Relaxed crystal structures

AgAsSe2 (R-3m), relaxed in HSE06:
{"group": "R-3m", "cell": {"a": 3.882, "c": 19.743}, "sites": [["Ag", "3a", 0, 0, 0], ["As", "3b", 0, 0, 0.5], ["Se", "6c", 0, 0, 0.2434]]}

AgSbTe2 (P3m1), relaxed in HSE06:
{"group": "P3m1", "cell": {"a": 4.429, "c": 7.443}, "sites": [["Sb", "1a", 0, 0, 0], ["Te", "1b", "1/3", "2/3", 0.2126], ["Te", "1c", "2/3", "1/3", 0.7485], ["Ag", "1b", "1/3", "2/3", 0.5852]]}

AgSbSe2 (R-3m), relaxed in HSE06:
{"group": "R-3m", "cell": {"a": 4.09, "c": 19.779}, "sites": [["Ag", "3a", 0, 0, 0], ["Sb", "3b", 0, 0, 0.5], ["Se", "6c", 0, 0, 0.25]]}

CuAsTe2 (P3m1), relaxed in HSE06:
{"group": "P3m1", "cell": {"a": 4.163, "c": 6.864}, "sites": [["As", "1a", 0, 0, 0], ["Te", "1b", "1/3", "2/3", 0.2098], ["Te", "1c", "2/3", "1/3", 0.7332], ["Cu", "1b", "1/3", "2/3", 0.5844]]}

CuSbTe2 (P3m1), relaxed in HSE06:
{"group": "P3m1", "cell": {"a": 4.331, "c": 7.008}, "sites": [["Sb", "1a", 0, 0, 0], ["Te", "1b", "1/3", "2/3", 0.2319], ["Te", "1c", "2/3", "1/3", 0.714], ["Cu", "1b", "1/3", "2/3", 0.6047]]}

AuSbTe2 (P3m1), relaxed in HSE06:
{"group": "P3m1", "cell": {"a": 4.426, "c": 7.267}, "sites": [["Sb", "1a", 0, 0, 0], ["Te", "1b", "1/3", "2/3", 0.2181], ["Te", "1c", "2/3", "1/3", 0.7376], ["Au", "1b", "1/3", "2/3", 0.5888]]}

CuAsTe2 (R3m), relaxed in HSE06:
{"group": "R3m", "cell": {"a": 4.148, "c": 21.056}, "sites": [["As", "3a", 0, 0, 0], ["Te", "3a", 0, 0, 0.7381], ["Te", "3a", 0, 0, 0.2446], ["Cu", "3a", 0, 0, 0.8603]]}

AuAsTe2 (P3m1), relaxed in HSE06:
{"group": "P3m1", "cell": {"a": 4.249, "c": 7.123}, "sites": [["As", "1a", 0, 0, 0], ["Te", "1b", "1/3", "2/3", 0.1963], ["Te", "1c", "2/3", "1/3", 0.7535], ["Au", "1b", "1/3", "2/3", 0.5672]]}

CuAsTe2 (Cm), relaxed in HSE06:
{"group": "Cm", "cell": {"a": 7.705, "b": 4.208, "c": 7.256, "beta": 111.3}, "sites": [["As", "2a", 0.02, 0, 0], ["Te", "2a", 0.717, 0, 0.2221], ["Te", "2a", 0.1457, 0, 0.7023], ["Cu", "2a", 0.7778, 0, 0.6025]]}

CuSbTe2 (R3m), relaxed in HSE06:
{"group": "R3m", "cell": {"a": 4.308, "c": 21.71}, "sites": [["Sb", "3a", 0, 0, 0], ["Te", "3a", 0, 0, 0.7436], ["Te", "3a", 0, 0, 0.238], ["Cu", "3a", 0, 0, 0.8637]]}
